Relaxed point defects in In2AlP3 (I-4m2)

Each is one defect in a periodic cell, named by the atoms that it adds and removes. Nearby atoms may have rearranged, and its site needn't be the most stable one. Unless it was free, the lattice is the bulk crystal's, which may come from another functional.

One interstitial Al atom (Al10In18P27, charge +3), relaxed in r2SCAN:
55
Lattice="12.2009 0 0 0 12.2009 0 6.1004 6.1004 8.6538" pbc="T T T"
Al 8.072 0.111 0.007
Al 0.049 4.089 0.016
Al 8.139 4.087 0.014
Al 10.158 10.16 0.001
P 2.072 4.051 1.268
P 6.122 4.052 1.27
P 10.197 4.056 1.263
P 2.084 8.125 1.272
P 6.094 8.127 1.282
P 10.197 8.165 1.257
P 2.082 12.169 1.27
P 6.1 12.168 1.279
P 10.198 12.158 1.268
In 2.04 2.014 2.765
In 6.088 2.018 2.768
In 2.038 6.077 2.775
In 6.083 6.075 2.779
In 2.04 10.144 2.803
In 6.063 10.145 2.813
In 10.163 2.114 2.901
In 10.162 5.992 2.899
In 10.147 10.141 3.046
P 4.065 6.146 4.294
P 8.101 6.141 4.329
P 12.234 6.132 4.326
P 4.055 10.15 4.325
P 4.07 14.155 4.281
P 8.096 14.196 4.326
P 12.242 14.199 4.322
P 8.059 10.168 4.371
P 12.251 10.165 4.357
In 4.045 4.042 5.607
In 8.215 4.063 5.752
In 12.093 4.059 5.752
In 16.249 8.136 5.848
In 16.248 12.158 5.838
In 8.118 8.139 5.887
In 12.182 8.137 5.876
In 8.122 12.187 5.884
In 12.178 12.182 5.872
P 6.072 8.18 7.382
P 10.156 8.17 7.383
P 14.229 8.181 7.378
P 6.07 12.197 7.372
P 10.155 12.219 7.381
P 14.23 12.192 7.369
P 6.06 16.293 7.384
P 10.158 16.296 7.389
P 14.268 16.294 7.393
Al 10.192 6.147 8.636
Al 6.215 14.17 8.643
Al 10.191 14.237 8.636
Al 6.204 6.201 8.652
Al 10.196 10.192 8.652
Al 14.159 14.157 8.653

One interstitial Al atom (Al10In18P27, charge +2, atomic moments summing to 0.5 μB), relaxed in r2SCAN:
55
Lattice="12.2009 0 0 0 12.2009 0 6.1004 6.1004 8.6538" pbc="T T T"
Al 8.087 0.091 0.001
Al 0.028 4.086 0.019
Al 8.147 4.089 0.016
Al 10.178 10.176 -0.001
P 2.061 4.047 1.267
P 6.119 4.05 1.267
P 10.19 4.057 1.28
P 2.08 8.12 1.268
P 6.105 8.123 1.271
P 10.194 8.174 1.27
P 2.077 12.167 1.269
P 6.102 12.165 1.271
P 10.192 12.17 1.285
In 2.021 2.009 2.775
In 6.093 2.011 2.771
In 2.024 6.079 2.78
In 6.094 6.079 2.781
In 2.033 10.139 2.805
In 6.069 10.14 2.809
In 10.171 2.103 2.886
In 10.179 6.034 2.876
In 10.15 10.145 3.034
P 4.065 6.144 4.283
P 8.113 6.123 4.321
P 12.22 6.117 4.325
P 4.056 10.154 4.326
P 4.065 14.16 4.276
P 8.102 14.2 4.326
P 12.226 14.212 4.33
P 8.062 10.163 4.375
P 12.248 10.162 4.368
In 4.047 4.046 5.619
In 8.205 4.069 5.766
In 12.137 4.076 5.775
In 16.243 8.131 5.846
In 16.244 12.167 5.842
In 8.112 8.119 5.876
In 12.183 8.121 5.87
In 8.115 12.191 5.879
In 12.182 12.192 5.87
P 6.069 8.175 7.382
P 10.151 8.158 7.383
P 14.224 8.178 7.383
P 6.068 12.199 7.381
P 10.153 12.217 7.384
P 14.226 12.202 7.379
P 6.071 16.29 7.366
P 10.16 16.287 7.372
P 14.277 16.292 7.381
Al 10.189 6.125 8.632
Al 6.193 14.185 8.65
Al 10.192 14.244 8.636
Al 6.193 6.19 8.653
Al 10.188 10.185 8.652
Al 14.194 14.19 8.652

One interstitial In atom (Al9In19P27, charge +3), relaxed in r2SCAN:
55
Lattice="12.2009 0 0 0 12.2009 0 6.1004 6.1004 8.6538" pbc="T T T"
P 6.133 4.002 1.204
P 10.185 3.996 1.197
P 2.064 4.059 1.25
P 6.13 12.238 1.213
P 10.186 12.246 1.208
P 2.07 8.136 1.299
P 6.172 8.122 1.277
P 10.164 8.128 1.263
P 2.063 12.208 1.253
In 2.036 2.031 2.785
In 6.083 2.019 2.794
In 10.185 2.021 2.801
In 5.959 5.909 2.791
In 10.294 5.895 2.791
In 2.031 6.067 2.787
In 2.029 10.196 2.788
In 5.945 10.33 2.796
In 10.302 10.352 2.801
In 8.168 8.146 2.901
P 4.029 6.104 4.339
P 8.125 6.059 4.318
P 12.234 6.1 4.328
P 8.123 10.239 4.33
P 12.239 10.189 4.339
P 4.071 14.244 4.296
P 8.138 14.247 4.292
P 12.211 14.246 4.293
P 4.021 10.179 4.35
In 12.174 8.134 5.812
In 16.229 8.131 5.828
In 12.189 12.236 5.815
In 16.249 12.233 5.812
In 12.19 16.25 5.815
In 16.25 16.249 5.813
In 8.121 12.334 5.948
In 8.124 16.15 5.945
In 8.098 8.133 6.017
P 14.199 8.157 7.336
P 14.222 12.21 7.334
P 14.224 16.318 7.331
P 6.027 8.17 7.391
P 10.184 8.171 7.375
P 6.051 12.238 7.397
P 10.192 12.247 7.395
P 6.057 16.307 7.391
P 10.19 16.3 7.391
Al 14.263 14.263 8.478
Al 10.178 6.143 8.642
Al 14.253 6.136 8.602
Al 6.145 10.195 8.65
Al 10.179 10.195 8.641
Al 14.254 10.181 8.595
Al 6.206 14.275 8.631
Al 10.137 14.275 8.637
Al 6.143 6.141 8.652

One interstitial In atom (Al9In19P27, charge +1), relaxed in r2SCAN:
55
Lattice="12.2009 0 0 0 12.2009 0 6.1004 6.1004 8.6538" pbc="T T T"
Al 0.047 4.117 0.002
Al 8.129 4.116 0.009
Al 0.022 8.155 0.01
Al 8.149 8.155 0.011
Al 8.127 12.192 0.001
P 10.188 3.947 1.203
P 10.184 12.314 1.183
P 2.061 4.042 1.259
P 6.114 4.036 1.261
P 2.058 8.115 1.274
P 6.115 8.114 1.272
P 10.187 8.129 1.276
P 2.063 12.189 1.255
P 6.107 12.193 1.262
In 10.181 5.88 2.702
In 10.17 10.376 2.668
In 2.028 2.01 2.798
In 6.079 2.01 2.807
In 2.052 6.073 2.793
In 6.074 6.067 2.784
In 2.052 10.156 2.79
In 6.061 10.159 2.782
In 10.149 2.017 2.862
P 4.072 6.078 4.324
P 8.093 6.054 4.325
P 12.251 6.062 4.346
In 10.165 8.147 4.345
P 4.064 10.169 4.333
P 8.094 10.203 4.306
P 12.236 10.2 4.325
P 4.056 14.221 4.326
P 8.112 14.229 4.328
P 12.207 14.23 4.318
In 16.247 8.114 5.791
In 16.249 16.245 5.844
In 8.108 12.207 5.857
In 12.193 12.217 5.859
In 16.246 12.193 5.852
In 8.105 16.234 5.864
In 12.2 16.228 5.866
In 7.884 8.126 5.957
In 12.423 8.133 5.978
P 10.161 8.147 7.368
P 6.078 12.226 7.391
P 10.152 12.219 7.374
P 14.224 12.229 7.395
P 6.074 16.281 7.388
P 10.154 16.276 7.374
P 14.232 16.277 7.389
P 5.967 8.154 7.464
P 14.349 8.152 7.477
Al 10.189 6.109 8.636
Al 10.189 10.183 8.637
Al 10.186 14.246 8.65
Al 6.146 18.291 8.649

One interstitial In atom (Al9In19P27, charge +2, atomic moments summing to 0.6 μB), relaxed in r2SCAN:
55
Lattice="12.2009 0 0 0 12.2009 0 6.1004 6.1004 8.6538" pbc="T T T"
P 6.129 4.016 1.218
P 10.19 4.008 1.214
P 6.091 8.139 1.234
P 10.23 8.133 1.241
P 6.126 12.239 1.219
P 10.193 12.242 1.219
P 2.063 4.059 1.253
P 2.058 8.134 1.286
P 2.062 12.206 1.255
In 2.031 2.029 2.79
In 6.087 2.024 2.801
In 10.173 2.023 2.809
In 10.289 5.935 2.795
In 5.982 5.956 2.788
In 2.034 6.077 2.786
In 2.031 10.182 2.786
In 5.962 10.3 2.786
In 10.296 10.315 2.794
In 8.15 8.124 2.866
P 8.14 6.03 4.347
P 4.036 6.105 4.338
P 12.241 6.098 4.337
P 4.027 10.184 4.346
P 8.133 10.245 4.335
P 12.242 10.191 4.341
P 4.066 14.245 4.304
P 8.133 14.243 4.302
P 12.207 14.246 4.304
In 12.181 8.137 5.82
In 16.24 8.136 5.83
In 12.183 12.233 5.829
In 16.249 12.229 5.826
In 12.183 16.251 5.831
In 16.254 16.254 5.825
In 8.118 12.299 5.911
In 8.124 16.172 5.929
In 8.112 8.128 5.978
P 14.21 8.163 7.347
P 14.223 16.313 7.345
P 6.047 8.166 7.387
P 10.183 8.171 7.379
P 6.062 12.233 7.387
P 10.17 12.24 7.379
P 14.22 12.218 7.351
P 6.067 16.302 7.387
P 10.169 16.302 7.382
Al 14.258 14.265 8.526
Al 6.141 6.134 8.644
Al 10.178 6.138 8.638
Al 14.256 6.135 8.613
Al 6.14 10.196 8.644
Al 10.18 10.2 8.639
Al 14.255 10.187 8.612
Al 6.195 14.276 8.624
Al 10.113 14.279 8.607

P in place of one In atom (Al9In17P28, charge +2), relaxed in r2SCAN:
54
Lattice="12.2009 0 0 0 12.2009 0 6.1004 6.1004 8.6538" pbc="T T T"
Al 4.1 0.023 0.017
Al 8.15 0.023 0.011
P 2.057 4.06 1.264
P 6.124 4.063 1.277
P 10.177 4.054 1.265
P 2.055 8.106 1.257
P 6.123 8.113 1.272
P 10.183 8.105 1.257
P 2.052 12.187 1.266
P 6.129 12.191 1.279
P 10.205 12.185 1.264
In 6.1 2.021 2.795
In 2.034 6.08 2.811
In 6.091 6.086 2.819
In 10.139 6.077 2.808
In 2.068 10.185 2.813
In 6.099 10.152 2.791
In 10.119 10.188 2.813
In 2.07 14.183 2.816
In 10.118 14.174 2.818
P 4.064 6.105 4.316
P 8.123 6.103 4.321
P 12.193 6.1 4.313
P 4.083 10.143 4.321
P 8.122 10.139 4.328
P 4.084 14.263 4.327
P 8.122 14.265 4.335
P 12.2 10.384 4.513
P 12.2 14.024 4.511
In 8.096 8.108 5.848
In 16.269 8.111 5.841
In 8.119 12.196 5.77
P 12.196 12.202 5.841
In 16.266 12.197 5.771
In 8.099 16.291 5.85
In 16.267 16.29 5.841
In 12.181 8.123 5.905
In 12.181 16.272 5.901
P 10.352 12.22 7.203
P 14.045 12.22 7.209
P 10.132 8.138 7.377
P 14.239 8.139 7.37
P 6.082 8.156 7.384
P 6.086 12.224 7.367
P 6.082 16.297 7.383
P 10.135 16.314 7.379
P 14.238 16.313 7.372
Al 6.127 6.123 8.639
Al 10.236 10.141 8.634
Al 14.207 10.145 8.63
Al 6.113 10.182 8.645
Al 6.116 14.261 8.635
Al 10.234 14.304 8.635
Al 14.209 14.3 8.631

P in place of one In atom (Al9In17P28, charge +1, atomic moments summing to 0.5 μB), loosely relaxed in r2SCAN:
54
Lattice="12.2009 0 0 0 12.2009 0 6.1004 6.1004 8.6538" pbc="T T T"
Al 4.088 0.01 0.006
Al 8.147 4.049 0.013
P 2.076 4.076 1.248
P 6.126 4.038 1.282
P 10.199 4.087 1.254
P 2.071 8.13 1.266
P 6.131 8.103 1.278
P 10.205 8.134 1.282
P 2.044 12.193 1.264
P 6.116 12.174 1.274
P 10.184 12.191 1.255
In 2.008 2.011 2.807
In 6.066 2 2.81
In 10.126 2.034 2.764
In 2.035 6.092 2.805
In 6.091 6.068 2.816
In 10.157 6.095 2.814
In 6.084 10.141 2.8
In 2.041 10.203 2.841
In 10.139 10.207 2.829
P 4.065 6.09 4.325
P 8.129 6.095 4.321
P 12.204 6.128 4.326
P 4.073 10.148 4.339
P 8.118 10.143 4.326
P 4.04 14.229 4.33
P 8.118 14.25 4.303
P 12.122 14.097 4.376
P 12.179 10.394 4.516
In 8.1 8.108 5.843
In 16.257 8.106 5.848
In 8.144 12.202 5.774
P 12.22 12.249 5.847
In 16.246 12.185 5.835
In 12.175 16.246 5.838
In 8.101 16.263 5.834
In 16.25 16.26 5.841
In 12.189 8.158 5.9
P 10.343 12.208 7.21
P 14.129 12.158 7.34
P 10.135 8.138 7.377
P 14.236 8.133 7.391
P 6.084 8.158 7.384
P 6.117 12.238 7.364
P 6.08 16.293 7.372
P 10.143 16.301 7.36
P 14.213 16.268 7.367
Al 6.114 6.119 8.641
Al 6.132 10.198 8.635
Al 10.242 10.158 8.622
Al 14.242 14.246 8.649
Al 6.129 14.266 8.646
Al 10.242 14.284 8.624
Al 14.239 18.293 8.65

In in place of one P atom (Al9In19P26, charge -2), relaxed in r2SCAN:
54
Lattice="12.2009 0 0 0 12.2009 0 6.1004 6.1004 8.6538" pbc="T T T"
Al 0.036 0.023 0
Al 8.165 0.009 0
Al 8.162 8.173 0.022
P 2.077 4.058 1.216
P 10.187 4.063 1.189
P 2.084 12.183 1.235
P 10.177 12.173 1.215
P 6.118 4.041 1.266
P 2.063 8.134 1.287
P 6.121 8.13 1.296
P 10.206 8.134 1.284
P 6.12 12.201 1.268
In 10.095 2.026 2.719
In 2.019 2.027 2.758
In 6.059 2.019 2.834
In 2.002 6.059 2.792
In 6.089 6.071 2.811
In 10.196 6.056 2.784
In 2.004 10.188 2.814
In 6.09 10.176 2.821
In 10.197 10.186 2.812
P 4.05 6.085 4.325
P 8.152 6.089 4.307
P 12.199 6.084 4.331
P 4.055 10.188 4.342
P 8.149 10.184 4.325
P 4.059 14.235 4.317
P 8.089 14.237 4.293
In 12.145 14.166 4.319
P 12.203 10.119 4.358
In 8.141 8.125 5.827
In 12.186 8.086 5.812
In 16.237 8.125 5.838
In 8.152 12.231 5.839
In 8.152 16.24 5.836
In 12.193 12.126 5.931
In 16.223 12.232 5.864
In 12.191 16.239 5.885
In 16.225 16.238 5.858
P 6.095 8.156 7.354
P 10.168 8.153 7.379
P 14.207 8.15 7.382
P 6.1 12.242 7.366
P 10.14 12.212 7.434
P 6.099 16.299 7.363
P 10.149 16.317 7.411
P 14.223 16.309 7.431
P 14.231 12.221 7.461
Al 10.177 6.108 8.65
Al 6.139 10.197 8.627
Al 10.179 10.198 8.647
Al 10.189 14.271 8.65
Al 14.26 10.192 8.651
Al 6.135 14.27 8.652

In in place of one P atom (Al9In19P26, charge -1, atomic moments summing to 0.6 μB), relaxed in r2SCAN:
54
Lattice="12.2009 0 0 0 12.2009 0 6.1004 6.1004 8.6538" pbc="T T T"
Al 4.083 8.186 0.016
Al 8.16 8.159 0.018
P 10.188 4.041 1.25
P 2.074 4.099 1.205
P 10.191 12.122 1.196
P 2.089 12.191 1.227
P 6.123 4.05 1.269
P 2.051 8.138 1.292
P 6.124 8.125 1.289
P 10.201 8.099 1.281
P 6.131 12.203 1.27
In 10.063 1.923 2.698
In 2.046 2.062 2.693
In 6.081 2.022 2.826
In 2.005 6.078 2.808
In 6.092 6.078 2.815
In 10.191 6.056 2.819
In 10.177 10.144 2.805
In 2.019 10.197 2.804
In 6.095 10.17 2.813
P 4.056 6.089 4.324
P 8.145 6.093 4.321
P 12.2 10.146 4.333
P 4.06 10.18 4.328
P 8.143 10.177 4.324
P 4.06 14.239 4.295
P 8.113 14.234 4.316
In 12.196 14.224 4.321
P 12.205 6.09 4.354
In 8.136 8.129 5.836
In 12.189 8.112 5.821
In 16.245 8.126 5.833
In 8.11 12.211 5.844
In 16.224 12.225 5.83
In 16.244 16.24 5.841
In 8.163 16.254 5.845
In 12.091 12.096 5.952
In 12.229 16.273 5.953
P 6.091 8.158 7.36
P 10.17 8.164 7.378
P 14.217 8.155 7.378
P 6.066 12.235 7.368
P 14.209 12.222 7.4
P 6.105 16.286 7.356
P 10.158 16.323 7.42
P 14.266 16.307 7.443
P 10.089 12.226 7.452
Al 6.152 6.117 8.633
Al 6.126 10.194 8.631
Al 10.19 6.123 8.651
Al 14.262 6.117 8.65
Al 10.185 10.195 8.651
Al 14.254 10.186 8.651
Al 6.129 14.264 8.651

P in place of one Al atom (Al24In50P76, charge +2), relaxed in r2SCAN:
150
Lattice="-10.1674 -10.1674 -8.6538 -10.1674 10.1674 -8.6538 10.1674 -10.1674 -8.6538" pbc="T T T"
In -12.162 -8.083 -23.129
In -8.173 -8.086 -23.131
P -6.115 -12.179 -21.66
P -6.115 -8.153 -21.66
P -10.167 -8.129 -21.599
In -10.165 -10.165 -20.08
In -6.101 -10.166 -20.114
In -14.218 -6.108 -20.131
In -10.165 -6.073 -20.097
In -6.114 -6.108 -20.131
P -4.072 -14.228 -18.597
P -8.123 -10.168 -18.575
P -4.069 -10.169 -18.586
P -12.201 -6.102 -18.582
P -8.13 -6.102 -18.581
P -4.073 -6.109 -18.597
P -16.261 -2.044 -18.58
P -12.204 -2.037 -18.578
P -8.129 -2.037 -18.577
P -4.073 -2.046 -18.581
Al -4.07 -12.202 -17.309
Al 0 -12.21 -17.304
Al -8.132 -8.132 -17.308
Al -4.07 -8.134 -17.31
Al 0 -8.125 -17.304
Al -12.202 -4.07 -17.306
Al -8.135 -4.07 -17.304
Al -4.088 -4.088 -17.307
P -0.003 -0.003 -17.308
Al 0 -16.274 -17.249
Al -0.001 -4.059 -17.248
P -18.443 0.002 -16.078
P -1.892 0.003 -16.077
P -2.044 -16.26 -16.035
P -6.101 -12.201 -16.033
P -2.036 -12.203 -16.038
P -10.168 -8.124 -16.04
P -6.102 -8.13 -16.034
P -2.037 -8.129 -16.038
P -14.228 -4.072 -16.018
P -10.169 -4.07 -16.029
P -6.109 -4.073 -16.017
P -2.045 -4.072 -16.034
P -14.272 0.001 -16.037
P -10.168 0.003 -16.03
P -6.062 0.002 -16.038
In -6.108 -14.218 -14.484
In -2.034 -14.215 -14.488
In 2.034 -14.215 -14.488
In -10.165 -10.165 -14.534
In -6.073 -10.166 -14.518
In -2.023 -10.166 -14.506
In 2.025 -10.166 -14.506
In -10.167 -6.102 -14.501
In -6.108 -6.114 -14.484
In -2.034 -6.118 -14.488
In 2.034 -6.117 -14.489
In -1.994 -2.081 -14.476
In 1.995 -2.079 -14.477
In -14.233 -2.033 -14.501
In -10.168 -2.033 -14.498
In -6.101 -2.033 -14.501
In -14.233 2.036 -14.501
In -10.168 2.037 -14.497
In -6.102 2.036 -14.501
P -4.069 -14.237 -12.98
P 0 -14.225 -12.978
P 4.07 -14.237 -12.982
P -8.13 -10.167 -13.016
P -4.058 -10.167 -12.983
P 0.001 -10.166 -12.981
P 4.06 -10.167 -12.985
P -12.18 -6.115 -12.955
P -8.154 -6.114 -12.955
P -4.07 -6.097 -12.98
P 0 -6.106 -12.977
P 4.07 -6.097 -12.98
P -12.204 -2.037 -12.981
P -8.131 -2.037 -12.981
P -4.052 -2.011 -13.006
P -12.204 2.036 -12.981
P -8.131 2.037 -12.981
P -4.054 2.014 -13.006
P 0 -2.034 -12.945
In -8.084 -12.162 -11.486
In -4.048 -12.201 -11.473
In 0.001 -12.19 -11.456
In 4.048 -12.201 -11.474
In -8.086 -8.173 -11.484
In -4.048 -8.133 -11.473
In 0.001 -8.142 -11.456
In 4.05 -8.133 -11.473
In -12.2 -4.066 -11.46
In -8.131 -4.065 -11.46
In -4.052 -4.057 -11.476
In 4.055 -4.058 -11.477
In -12.2 0 -11.464
In -8.13 0 -11.464
In -4.061 0.001 -11.459
In -12.2 4.065 -11.46
In -8.131 4.065 -11.46
In 0.002 -4.09 -11.443
P -10.166 -8.276 -9.884
P -6.094 -8.124 -9.927
P -2.036 -8.132 -9.924
P 2.039 -8.131 -9.924
P 6.097 -8.123 -9.927
P -10.165 -4.105 -9.924
P -6.091 -4.061 -9.943
P -2.034 -4.067 -9.928
P 2.039 -4.067 -9.927
P -10.164 -0.001 -9.931
P -6.093 -0.001 -9.932
P -2.038 -0.001 -9.921
P -10.165 4.105 -9.923
P -6.091 4.059 -9.943
P -10.165 8.274 -9.886
Al -6.106 -10.167 -8.712
Al -2.043 -10.167 -8.658
Al 2.042 -10.167 -8.658
Al 6.107 -10.168 -8.714
Al -6.082 -6.082 -8.654
Al -2.034 -6.098 -8.652
Al 2.033 -6.097 -8.651
Al 6.081 -6.081 -8.653
Al -6.097 -2.034 -8.656
Al -2.037 -2.037 -8.654
Al 2.036 -2.036 -8.653
Al -6.097 2.033 -8.657
Al -2.036 2.036 -8.654
Al -6.081 6.081 -8.655
P -8.124 -6.094 -7.381
P -4.061 -6.092 -7.365
P -0.001 -6.094 -7.375
P 4.059 -6.091 -7.364
P -8.131 -2.036 -7.384
P -4.067 -2.034 -7.379
P -0.001 -2.039 -7.387
P -8.13 2.039 -7.384
P -4.066 2.038 -7.38
P -8.123 6.097 -7.381
In -4.091 0.002 -5.865
In -4.058 -4.052 -5.831
In 0.001 -4.061 -5.848
In -4.058 4.055 -5.83
P -2.034 0 -4.362
P -2.012 -4.053 -4.302
P 2.013 -4.054 -4.302
In -2.082 -1.995 -2.832
In -2.079 1.994 -2.831
